Relaxed structures from a DFT study of an N vacancy near the interface of SiO2 on GaN(1-100)

They can include metastable forms and reference structures, such as a clean host or a free molecule. Learned potentials proposed many of the starting structures, and made any amorphous part.

A periodic cell (Ga80H4N79O70Si35, charge +1), relaxed in r2SCAN:
268
Lattice="12.7344 0 0 0 10.3688 0 -0.7418 0.9081 25.2844" pbc="T T T"
N 10.899 4.701 0.423
Ga 10.916 2.726 0.607
N 4.559 4.84 0.646
Ga 1.415 2.812 0.708
N 7.707 4.613 0.699
N 1.39 4.755 0.662
Ga 10.934 7.934 0.662
Ga 7.736 8.017 0.685
N 10.893 9.891 0.678
N 4.546 10.024 0.696
Ga 4.597 2.89 0.829
Ga 4.53 8.054 0.761
Ga 1.355 8.236 0.766
Ga 7.743 2.701 0.945
N 7.705 9.991 0.896
Ga 12.477 5.432 1.482
Ga 12.575 0.182 1.579
N 12.551 2.15 1.554
Ga 9.334 5.36 1.553
Ga 2.953 5.507 1.596
N 9.337 7.312 1.62
N 12.541 7.386 1.621
Ga 2.882 0.232 1.654
Ga 9.357 0.211 1.743
N 2.967 2.194 1.654
N 9.418 2.154 1.73
Ga 6.166 5.433 1.657
N 6.138 7.383 1.661
N 2.906 7.46 1.677
Ga 6.116 0.255 1.8
N 6.113 2.192 1.82
N 12.5 4.773 3.344
Ga 12.515 2.809 3.424
N 2.961 4.8 3.417
N 9.341 4.769 3.419
N 12.511 9.956 3.442
Ga 2.959 2.838 3.5
Ga 9.369 2.818 3.531
N 6.147 4.794 3.486
Ga 2.942 8.024 3.529
Ga 6.144 7.992 3.516
Ga 9.341 7.962 3.472
Ga 12.514 7.995 3.475
N 9.343 9.919 3.532
N 2.962 9.979 3.488
Ga 6.149 2.844 3.604
N 6.126 9.943 3.571
Ga 1.348 5.415 4.35
Ga 1.354 0.237 4.399
Ga 7.751 0.217 4.446
Ga 10.941 0.217 4.416
N 1.358 2.193 4.379
N 4.531 2.198 4.444
N 7.769 2.176 4.441
N 10.962 2.173 4.409
Ga 4.54 5.429 4.403
Ga 7.76 5.415 4.396
Ga 10.937 5.403 4.358
N 1.354 7.366 4.423
N 4.536 7.375 4.424
N 7.747 7.36 4.412
N 10.939 7.352 4.402
Ga 4.534 0.244 4.452
Ga 1.358 2.823 6.23
Ga 10.936 2.817 6.248
N 1.357 4.777 6.193
N 4.55 4.782 6.234
N 7.753 4.772 6.229
N 10.93 4.771 6.203
N 10.937 9.948 6.242
N 1.365 9.958 6.226
Ga 4.545 2.83 6.275
Ga 7.758 2.818 6.275
Ga 1.365 8.003 6.27
Ga 4.54 8.005 6.275
Ga 7.746 7.997 6.262
Ga 10.942 7.994 6.253
N 7.744 9.949 6.265
N 4.538 9.957 6.263
N 2.946 2.181 7.146
Ga 2.945 5.418 7.146
N 6.153 2.182 7.16
N 9.348 2.178 7.181
N 12.514 2.176 7.158
Ga 6.156 5.413 7.157
Ga 9.347 5.406 7.161
Ga 12.51 5.412 7.157
N -0.208 7.363 7.21
N 2.949 7.37 7.207
N 6.14 7.364 7.17
N 9.35 7.357 7.16
Ga 2.945 10.595 7.174
Ga 6.14 10.594 7.167
Ga 9.346 10.59 7.168
Ga 12.521 10.589 7.173
Ga -0.232 2.818 8.991
Ga 2.953 2.82 8.976
Ga 6.157 2.824 8.998
Ga 9.334 2.817 9.028
N -0.229 4.774 8.994
N 2.946 4.777 8.973
N 6.161 4.777 8.992
N 9.344 4.767 8.998
Ga 6.134 7.999 9.016
Ga 9.359 7.999 8.997
N -0.212 9.947 8.999
N 6.136 9.949 8.985
N 2.95 9.953 8.997
N 9.341 9.954 8.994
Ga -0.188 7.999 9.07
Ga 2.949 8.008 9.07
N 1.362 2.159 9.865
N 4.557 2.167 9.868
N 10.925 2.182 9.945
Ga 1.362 5.436 9.917
Ga 4.55 5.423 9.884
Ga 7.759 5.388 9.942
N 7.755 7.341 9.867
Ga 1.372 10.562 9.948
Ga 4.543 10.576 9.918
Ga 7.727 10.607 9.884
Ga 10.936 10.591 9.919
N 7.732 2.193 9.954
Ga 10.92 5.394 9.959
N 10.943 7.348 9.955
N 4.543 7.373 9.989
N 1.393 7.381 10.086
Ga 1.369 2.85 11.645
Ga 4.543 2.827 11.671
N 1.352 4.812 11.724
N 4.552 4.785 11.685
Ga 7.766 8.015 11.655
N 4.524 9.94 11.736
N 10.94 9.934 11.732
N 7.713 9.96 11.681
Ga 7.704 2.816 11.82
Ga 10.932 2.829 11.786
N 7.777 4.758 11.8
N 10.897 4.776 11.809
Ga 10.949 7.985 11.78
N 1.379 9.913 11.769
Ga 4.568 8.006 11.859
Ga 1.405 7.994 12.028
N 2.942 2.207 12.528
N -0.172 2.126 12.62
N 9.328 2.129 12.648
N 6.244 7.316 12.621
Ga 9.317 10.564 12.603
N 6.081 2.123 12.725
Ga 2.975 5.394 12.664
Ga 6.139 5.361 12.661
N 9.315 7.402 12.659
Ga -0.211 10.526 12.703
Ga 6.126 10.528 12.676
Ga 2.954 10.595 12.732
Ga -0.223 5.349 12.759
Ga 9.332 5.421 12.818
N -0.251 7.302 12.912
N 3.094 7.349 13.125
H 9.354 2.404 13.633
Si 2.885 2.845 14.172
O 2.872 4.432 14.166
O 5.983 4.393 14.191
O 6.086 9.521 14.201
O 9.163 9.757 14.201
H 2.883 10.255 14.207
Si 0.027 2.741 14.252
Si 5.749 2.82 14.331
O -0.204 4.322 14.263
Si 6.37 7.949 14.269
Si 9.216 8.161 14.268
O -0.231 9.594 14.28
Si 12.147 8.053 14.519
O 9.438 5.015 14.596
O 1.498 2.281 14.794
O 4.266 2.336 14.83
Si 3.63 7.459 14.907
O 7.827 7.583 14.904
O 5.209 7.062 14.964
O 10.604 7.73 14.954
O 11.641 1.903 15.063
O 6.671 2.13 15.43
O 3.676 8.893 15.715
O 0.174 7.351 15.754
O 2.864 6.419 15.876
Si 9.339 4.699 16.17
O 7.885 4.116 16.538
Si 11.348 2.28 16.601
O 10.368 3.531 16.606
Si 7.248 2.68 16.829
O 8.206 1.446 17.173
O 0.008 2.704 17.288
O 9.59 5.873 17.256
Si 3.906 9.143 17.315
O 10.753 1.02 17.419
Si 0.108 7.56 17.371
Si 2.791 6.394 17.504
O 0.428 9.136 17.569
O 2.818 10.283 17.709
O 1.245 6.558 17.952
O 3.626 7.693 18.008
O 5.309 9.599 18.019
O 6.254 2.934 18.065
Si 9.345 1.091 18.215
O 3.423 5.078 18.199
O 11.485 7.282 18.181
Si 1.44 9.963 18.498
Si 10.118 6.545 18.619
Si 0.416 2.473 18.827
O 9.039 10.07 18.907
O 0.781 0.927 19.089
O 1.655 3.403 19.135
O 8.964 7.539 19.156
O 9.41 2.304 19.296
Si 3.098 4 19.368
Si 5.749 2.546 19.537
O 4.159 2.798 19.465
Si 5.65 9.832 19.613
O 1.816 8.985 19.712
O 11.965 2.918 19.816
O 6.06 1.005 19.86
O 10.435 5.608 19.933
Si 8.567 8.904 19.894
O 6.951 8.968 20.095
Si 10.562 2.423 20.425
O 4.322 9.542 20.526
O 6.429 3.408 20.743
O 3.068 4.655 20.845
Si 2.927 8.766 20.84
O 10.79 0.931 20.972
O 3.284 7.22 20.971
O 8.153 5.372 21.161
O 5.447 5.788 21.214
Si 9.752 5.104 21.32
O 9.436 9.067 21.286
O 10.065 3.52 21.495
Si 6.691 4.79 21.537
Si 3.857 5.857 21.544
O -0.626 9.085 21.78
Si 10.706 9.934 21.816
O 2.105 9.198 22.169
O 0.458 0.846 22.666
O 10.347 5.78 22.709
Si 0.629 9.523 22.721
O 3.478 5.738 23.129
O 6.699 4.692 23.165
O 10.673 10.46 23.35
O 2.848 1.102 23.458
Si 1.415 1.765 23.484
O 8.309 11.031 23.846
O 5.52 11.121 23.855
O 8.272 6.628 23.965
Si 9.88 6.471 24.108
O 5.616 6.824 24.136
O 0.548 9.068 24.25
Si 9.836 1.044 24.317
O 0.944 3.019 24.257
Si 6.898 5.865 24.252
Si 4.136 1.373 24.434
O 10.18 2.609 24.371
Si 4.028 6.598 24.371
O 10.486 7.919 24.382
Si 6.952 1.183 24.543
O 4.127 2.961 24.54
O 3.418 8.063 24.503
H 7.033 8.746 24.457
O 7.05 2.755 24.655
H 0.679 5.977 24.974

A periodic cell (Ga80H4N79O70Si35, charge +1), relaxed in r2SCAN:
268
Lattice="12.7344 0 0 0 10.3688 0 -0.7418 0.9081 25.2844" pbc="T T T"
N 10.913 4.73 0.409
Ga 10.919 2.754 0.614
N 1.401 4.685 0.61
N 4.565 4.852 0.615
Ga 10.949 7.951 0.641
Ga 1.41 2.706 0.667
N 7.719 4.637 0.682
Ga 7.746 8.036 0.677
N 10.893 9.911 0.662
N 4.577 10.033 0.727
Ga 4.602 2.894 0.796
Ga 4.543 8.07 0.761
Ga 1.384 8.466 0.84
Ga 7.748 2.723 0.926
N 7.717 10.007 0.893
Ga 12.516 5.441 1.442
Ga 9.346 5.38 1.542
Ga 12.536 0.207 1.601
N 12.534 2.156 1.578
Ga 6.169 5.443 1.639
Ga 2.944 5.507 1.553
N 9.357 7.331 1.604
N 12.59 7.418 1.558
N 2.895 7.478 1.643
Ga 9.359 0.233 1.736
Ga 2.962 0.264 1.695
N 2.982 2.205 1.66
N 9.417 2.177 1.726
N 6.151 7.393 1.653
Ga 6.135 0.276 1.797
N 6.12 2.214 1.805
N 12.513 4.799 3.319
Ga 12.521 2.833 3.423
N 2.967 4.823 3.391
N 9.349 4.787 3.406
Ga 9.373 2.837 3.525
Ga 2.965 2.862 3.49
N 6.155 4.811 3.471
Ga 2.953 8.031 3.514
Ga 6.157 8.01 3.506
Ga 9.353 7.982 3.459
Ga 12.528 8.006 3.451
N 9.353 9.939 3.525
N 2.977 9.988 3.509
N 12.51 9.967 3.453
Ga 6.155 2.861 3.591
N 6.14 9.961 3.571
Ga 1.358 5.432 4.333
Ga 10.947 5.42 4.34
Ga 7.761 0.235 4.443
Ga 10.944 0.237 4.419
Ga 1.361 0.255 4.398
N 1.365 2.212 4.373
N 4.539 2.216 4.436
N 7.773 2.194 4.434
N 10.966 2.194 4.407
Ga 4.548 5.443 4.385
Ga 7.767 5.431 4.383
N 1.363 7.382 4.408
N 4.546 7.389 4.411
N 7.76 7.377 4.4
N 10.954 7.368 4.381
Ga 4.551 0.262 4.459
Ga 1.365 2.839 6.223
Ga 10.941 2.835 6.243
N 1.365 4.794 6.178
N 4.556 4.799 6.219
N 7.76 4.789 6.218
N 10.939 4.79 6.188
Ga 10.953 8.009 6.239
N 1.372 9.974 6.223
N 10.943 9.963 6.241
Ga 4.553 2.847 6.267
Ga 7.764 2.835 6.267
Ga 1.373 8.019 6.258
Ga 4.549 8.02 6.265
Ga 7.755 8.013 6.252
N 4.549 9.971 6.265
N 7.753 9.965 6.262
N 2.954 2.196 7.139
Ga 2.953 5.434 7.135
Ga 6.163 5.428 7.146
Ga 9.354 5.422 7.149
Ga 12.518 5.427 7.145
N 9.361 7.373 7.148
N 6.16 2.198 7.155
N 9.354 2.194 7.175
N 12.521 2.192 7.151
N -0.199 7.379 7.198
N 2.956 7.385 7.196
N 6.148 7.379 7.159
Ga -0.207 10.605 7.169
Ga 2.953 10.611 7.17
Ga 6.15 10.609 7.165
Ga 9.352 10.606 7.166
Ga -0.225 2.833 8.984
Ga 2.959 2.834 8.969
Ga 6.163 2.838 8.991
Ga 9.34 2.832 9.022
N -0.223 4.79 8.983
N 2.953 4.792 8.963
N 6.167 4.791 8.982
N 9.351 4.782 8.987
Ga 6.141 8.013 9.007
Ga 9.367 8.013 8.987
N -0.206 9.961 8.993
N 2.956 9.967 8.991
N 6.143 9.963 8.981
N 9.347 9.969 8.99
Ga -0.181 8.013 9.06
Ga 2.956 8.022 9.061
N 1.368 2.172 9.857
N 4.564 2.181 9.862
N 7.737 2.208 9.948
N 10.931 2.196 9.937
Ga 4.556 5.437 9.875
Ga 7.765 5.402 9.933
Ga 10.927 5.408 9.949
Ga 1.368 5.45 9.907
N 7.762 7.355 9.857
N 10.95 7.362 9.945
Ga 1.379 10.576 9.942
Ga 4.55 10.589 9.914
Ga 7.734 10.621 9.881
Ga 10.943 10.605 9.913
N 4.549 7.386 9.98
N 1.4 7.395 10.076
Ga 1.373 2.862 11.638
Ga 7.772 8.028 11.647
Ga 4.548 2.839 11.665
N 1.357 4.825 11.713
N 4.558 4.797 11.677
N 10.946 9.947 11.726
N 4.529 9.952 11.73
N 7.719 9.974 11.677
Ga 7.709 2.829 11.815
Ga 10.937 2.842 11.779
N 7.782 4.771 11.791
N 10.901 4.79 11.799
Ga 10.955 7.999 11.771
N 1.385 9.926 11.763
Ga 4.573 8.018 11.853
Ga 1.411 8.007 12.02
N 2.945 2.219 12.521
N -0.168 2.139 12.612
N 9.333 2.142 12.643
N 6.25 7.327 12.613
N 9.321 7.415 12.65
Ga 9.324 10.577 12.598
N 6.085 2.134 12.721
Ga -0.218 5.361 12.748
Ga 2.98 5.407 12.655
Ga 6.144 5.372 12.654
Ga -0.205 10.538 12.698
Ga 6.132 10.54 12.671
Ga 2.959 10.608 12.727
Ga 9.337 5.435 12.808
N -0.245 7.314 12.902
N 3.1 7.359 13.12
H 9.362 2.419 13.627
Si 0.028 2.754 14.244
Si 2.885 2.858 14.164
O 2.871 4.446 14.157
O 5.989 4.402 14.185
O 6.092 9.532 14.195
O 9.171 9.768 14.195
H 2.889 10.27 14.203
Si 5.75 2.83 14.328
O -0.203 4.335 14.253
Si 6.376 7.96 14.261
Si 9.223 8.172 14.26
O -0.222 9.603 14.274
Si 12.154 8.061 14.51
O 9.435 5.035 14.589
O 1.499 2.292 14.785
O 4.264 2.351 14.823
Si 3.638 7.463 14.903
O 7.833 7.594 14.896
O 10.611 7.739 14.946
O 5.218 7.07 14.956
O 11.639 1.919 15.055
O 6.66 2.131 15.431
O 0.182 7.353 15.741
O 3.685 8.9 15.706
O 2.877 6.425 15.879
Si 9.329 4.714 16.161
O 7.877 4.12 16.52
Si 11.355 2.309 16.593
O 10.359 3.547 16.596
Si 7.272 2.671 16.818
O 8.26 1.445 17.112
O 0.015 2.77 17.255
O 9.574 5.886 17.253
Si 3.903 9.157 17.305
O 10.789 1.048 17.434
Si 0.112 7.559 17.358
Si 2.793 6.4 17.508
O 0.439 9.133 17.557
O 2.818 10.302 17.69
O 1.244 6.556 17.947
O 3.601 7.719 18.009
O 5.298 9.608 18.028
O 6.325 2.89 18.093
Si 9.361 1.097 18.198
O 3.437 5.095 18.212
O 11.487 7.284 18.166
Si 1.434 9.999 18.467
Si 10.12 6.548 18.613
Si 0.413 2.517 18.796
O 9.033 10.074 18.883
O 0.759 0.965 19.013
O 1.645 3.446 19.127
O 8.981 7.548 19.17
O 9.387 2.305 19.287
O 4.156 2.756 19.357
Si 3.115 3.978 19.351
Si 5.74 2.524 19.538
Si 5.633 9.814 19.627
O 1.786 9.072 19.734
O 11.94 2.95 19.763
O 6.022 0.985 19.908
O 10.441 5.607 19.922
Si 8.559 8.917 19.882
O 6.946 8.958 20.082
Si 10.563 2.432 20.395
O 4.316 9.465 20.542
O 6.373 3.415 20.751
O 3.251 7.117 20.789
Si 2.919 8.673 20.79
O 10.802 0.927 20.914
O 3.166 4.561 20.855
O 8.159 5.348 21.137
O 5.476 5.83 21.215
Si 9.758 5.097 21.307
O 9.399 9.105 21.294
O 10.074 3.514 21.485
Si 6.69 4.794 21.529
Si 3.875 5.835 21.499
O 12.047 9.055 21.797
Si 10.67 9.972 21.806
O 0.707 0.902 22.171
O 2.059 8.911 22.169
Si 0.664 9.642 22.437
O 10.347 5.786 22.694
O 3.472 5.808 23.082
O 6.718 4.716 23.16
O 10.701 10.548 23.321
O 2.849 0.959 23.514
Si 1.265 1.221 23.661
O 8.313 11.045 23.839
O 5.521 11.119 23.865
O 8.288 6.666 23.956
Si 9.895 6.491 24.09
O 5.624 6.85 24.119
Si 6.911 5.897 24.238
O 0.706 9.973 24.16
Si 9.831 1.089 24.311
Si 4.034 6.627 24.345
Si 4.108 1.353 24.418
O 10.146 2.655 24.374
O 10.532 7.938 24.35
Si 6.948 1.194 24.535
O 0.762 2.462 24.486
O 4.096 2.945 24.519
O 3.412 8.086 24.501
H 7.044 8.764 24.451
O 7.048 2.768 24.643
H 0.693 5.909 24.922

A periodic cell (Ga80H4N79O70Si35, charge +2, net moment 1 μB), relaxed in r2SCAN:
268
Lattice="12.7344 0 0 0 10.3688 0 -0.7418 0.9081 25.2844" pbc="T T T"
N 10.893 4.713 0.413
Ga 10.894 2.752 0.591
N 4.572 4.849 0.638
Ga 10.924 7.935 0.637
Ga 1.419 2.786 0.708
N 7.71 4.63 0.686
N 1.394 4.741 0.66
Ga 1.368 7.967 0.687
Ga 7.739 8.024 0.668
Ga 4.545 8.056 0.745
N 10.872 9.896 0.665
N 4.567 10.03 0.679
Ga 4.627 2.913 0.812
Ga 7.747 2.721 0.929
N 7.707 9.998 0.874
Ga 9.329 5.372 1.549
Ga 12.46 5.394 1.483
Ga 12.408 0.257 1.636
N 12.535 2.177 1.558
Ga 2.977 5.471 1.603
N 9.341 7.323 1.606
N 12.537 7.367 1.597
Ga 9.33 0.224 1.739
Ga 3.051 0.314 1.719
N 2.992 2.231 1.66
N 9.416 2.164 1.724
Ga 6.177 5.445 1.654
N 2.918 7.445 1.665
N 6.143 7.395 1.651
Ga 6.147 0.267 1.795
N 6.122 2.201 1.813
N 12.502 4.781 3.345
Ga 12.516 2.828 3.447
N 2.967 4.809 3.423
N 9.344 4.777 3.411
N 12.516 9.955 3.429
Ga 9.369 2.828 3.53
Ga 2.967 2.858 3.524
N 6.151 4.803 3.479
Ga 2.944 8.021 3.527
Ga 6.151 8 3.513
Ga 9.342 7.969 3.467
Ga 12.521 7.989 3.467
N 9.345 9.928 3.523
N 2.968 9.979 3.483
Ga 6.156 2.853 3.603
N 6.132 9.952 3.561
Ga 1.359 0.249 4.401
Ga 10.928 0.224 4.431
N 1.362 2.2 4.375
N 4.539 2.202 4.442
N 7.772 2.183 4.437
N 10.962 2.176 4.406
Ga 1.351 5.423 4.358
Ga 4.553 5.437 4.411
Ga 7.763 5.421 4.4
Ga 10.933 5.411 4.363
N 1.357 7.375 4.412
N 4.539 7.383 4.412
N 7.752 7.366 4.403
N 10.945 7.36 4.387
Ga 7.755 0.225 4.453
Ga 4.556 0.252 4.471
Ga 1.361 2.828 6.241
N 1.36 4.781 6.189
N 4.555 4.787 6.231
N 7.756 4.776 6.225
N 10.932 4.776 6.198
N 10.942 9.949 6.239
N 1.369 9.963 6.214
Ga 4.552 2.835 6.284
Ga 7.762 2.823 6.279
Ga 10.936 2.822 6.256
Ga 1.368 8.007 6.274
Ga 4.544 8.006 6.279
Ga 7.75 8 6.264
Ga 10.947 7.995 6.255
N 4.542 9.958 6.263
N 7.747 9.953 6.262
N 2.95 2.183 7.143
N 6.158 2.184 7.159
N 9.351 2.18 7.178
N 12.517 2.178 7.155
Ga 2.949 5.421 7.152
Ga 6.161 5.416 7.164
Ga 9.349 5.408 7.167
Ga 12.512 5.414 7.163
N -0.204 7.366 7.203
N 2.951 7.373 7.2
N 6.144 7.366 7.164
N 9.354 7.36 7.154
Ga -0.209 10.593 7.178
Ga 2.948 10.599 7.18
Ga 6.147 10.597 7.176
Ga 9.347 10.593 7.176
Ga -0.229 2.819 8.998
Ga 2.956 2.821 8.983
Ga 6.16 2.825 9.005
Ga 9.337 2.818 9.035
N -0.226 4.775 8.991
N 2.949 4.778 8.971
N 6.164 4.777 8.991
N 9.347 4.767 8.996
Ga 6.137 7.999 9.021
Ga 9.363 7.999 9.001
N -0.208 9.947 8.995
N 6.139 9.949 8.984
N 2.952 9.953 8.993
N 9.345 9.954 8.992
Ga -0.184 7.999 9.075
Ga 2.952 8.008 9.076
N 1.365 2.158 9.863
N 4.56 2.167 9.868
N 10.928 2.181 9.943
Ga 1.365 5.437 9.921
Ga 4.553 5.423 9.889
Ga 7.762 5.388 9.948
N 7.759 7.34 9.864
Ga 4.546 10.576 9.924
Ga 7.731 10.606 9.891
Ga 10.94 10.59 9.923
N 7.735 2.193 9.953
Ga 10.923 5.394 9.963
N 10.946 7.348 9.951
N 4.546 7.373 9.986
Ga 1.376 10.562 9.954
N 1.396 7.381 10.083
Ga 1.371 2.848 11.649
Ga 4.545 2.825 11.676
N 1.355 4.811 11.723
N 4.555 4.783 11.686
Ga 7.769 8.013 11.658
N 4.526 9.938 11.736
N 10.944 9.932 11.73
N 7.717 9.958 11.682
Ga 7.706 2.814 11.826
Ga 10.935 2.828 11.791
N 7.779 4.756 11.799
N 10.9 4.775 11.807
Ga 10.953 7.983 11.784
N 1.382 9.912 11.769
Ga 4.57 8.005 11.866
Ga 1.409 7.993 12.037
N 2.944 2.204 12.529
N -0.17 2.124 12.618
N 9.331 2.127 12.649
N 6.246 7.313 12.62
Ga 9.321 10.562 12.607
N 6.083 2.12 12.726
Ga 2.978 5.394 12.669
Ga 6.141 5.358 12.665
N 9.318 7.399 12.657
Ga -0.208 10.524 12.707
Ga 6.129 10.526 12.68
Ga 2.957 10.593 12.737
Ga -0.22 5.347 12.761
Ga 9.334 5.419 12.82
N -0.247 7.3 12.911
N 3.096 7.348 13.128
H 9.358 2.403 13.633
Si 2.885 2.843 14.175
O 2.871 4.43 14.168
O 5.986 4.388 14.193
O 6.087 9.517 14.201
O 9.167 9.752 14.202
H 2.888 10.246 14.21
Si 0.028 2.738 14.253
Si 5.75 2.816 14.335
O -0.203 4.32 14.262
Si 6.373 7.946 14.27
Si 9.219 8.156 14.27
O -0.227 9.591 14.28
Si 12.15 8.049 14.522
O 9.434 5.008 14.595
O 1.498 2.276 14.793
O 4.266 2.334 14.83
Si 3.634 7.456 14.916
O 7.83 7.578 14.903
O 5.212 7.057 14.962
O 10.607 7.722 14.953
O 11.64 1.901 15.062
O 6.668 2.121 15.433
O 3.684 8.889 15.725
O 0.18 7.35 15.755
O 2.869 6.416 15.885
Si 9.335 4.694 16.169
O 7.885 4.103 16.54
Si 11.35 2.282 16.6
O 10.37 3.532 16.608
Si 7.254 2.665 16.83
O 8.215 1.427 17.16
O 0.013 2.713 17.28
O 9.583 5.874 17.251
Si 3.908 9.141 17.325
O 10.764 1.022 17.426
Si 0.11 7.557 17.372
Si 2.79 6.393 17.513
O 0.434 9.132 17.574
O 2.823 10.283 17.72
O 1.243 6.554 17.959
O 3.617 7.695 18.023
O 5.31 9.594 18.036
O 6.274 2.911 18.079
Si 9.349 1.083 18.21
O 3.425 5.08 18.215
O 11.484 7.282 18.18
Si 1.439 9.971 18.498
Si 10.117 6.542 18.611
Si 0.412 2.481 18.82
O 9.05 10.065 18.913
O 0.776 0.936 19.081
O 1.644 3.413 19.15
O 8.967 7.531 19.166
O 9.397 2.299 19.292
O 4.152 2.775 19.439
Si 3.1 3.985 19.365
Si 5.742 2.532 19.541
Si 5.652 9.821 19.628
O 1.801 9.014 19.737
O 11.955 2.922 19.806
O 6.047 0.995 19.893
O 10.436 5.599 19.925
Si 8.571 8.899 19.895
O 6.958 8.964 20.108
Si 10.556 2.422 20.412
O 4.329 9.507 20.547
O 6.399 3.412 20.753
Si 2.925 8.745 20.837
O 3.097 4.613 20.86
O 10.787 0.929 20.963
O 3.244 7.188 20.951
O 8.15 5.368 21.154
O 5.45 5.812 21.217
Si 9.749 5.095 21.304
O 9.441 9.06 21.297
O 10.059 3.513 21.493
Si 6.684 4.798 21.527
Si 3.856 5.845 21.531
O -0.623 9.091 21.81
Si 10.702 9.941 21.811
O 2.112 9.15 22.195
O 0.527 0.921 22.461
O 10.341 5.775 22.701
Si 0.651 9.609 22.664
O 3.483 5.738 23.126
O 6.702 4.719 23.164
O 10.691 10.485 23.346
O 2.861 1.105 23.431
Si 1.43 1.771 23.409
O 8.313 11.046 23.827
O 5.524 11.13 23.838
O 8.278 6.668 23.968
Si 9.884 6.482 24.086
O 5.615 6.858 24.138
Si 6.901 5.897 24.239
Si 9.835 1.065 24.295
O 0.919 2.939 24.286
O 0.58 9.425 24.28
Si 4.141 1.385 24.407
O 10.185 2.625 24.37
Si 4.029 6.606 24.357
O 10.532 7.917 24.369
H 7.038 8.769 24.44
Si 6.955 1.196 24.521
O 4.116 2.971 24.528
O 3.382 8.058 24.504
O 7.05 2.767 24.644
H 0.687 5.926 24.96
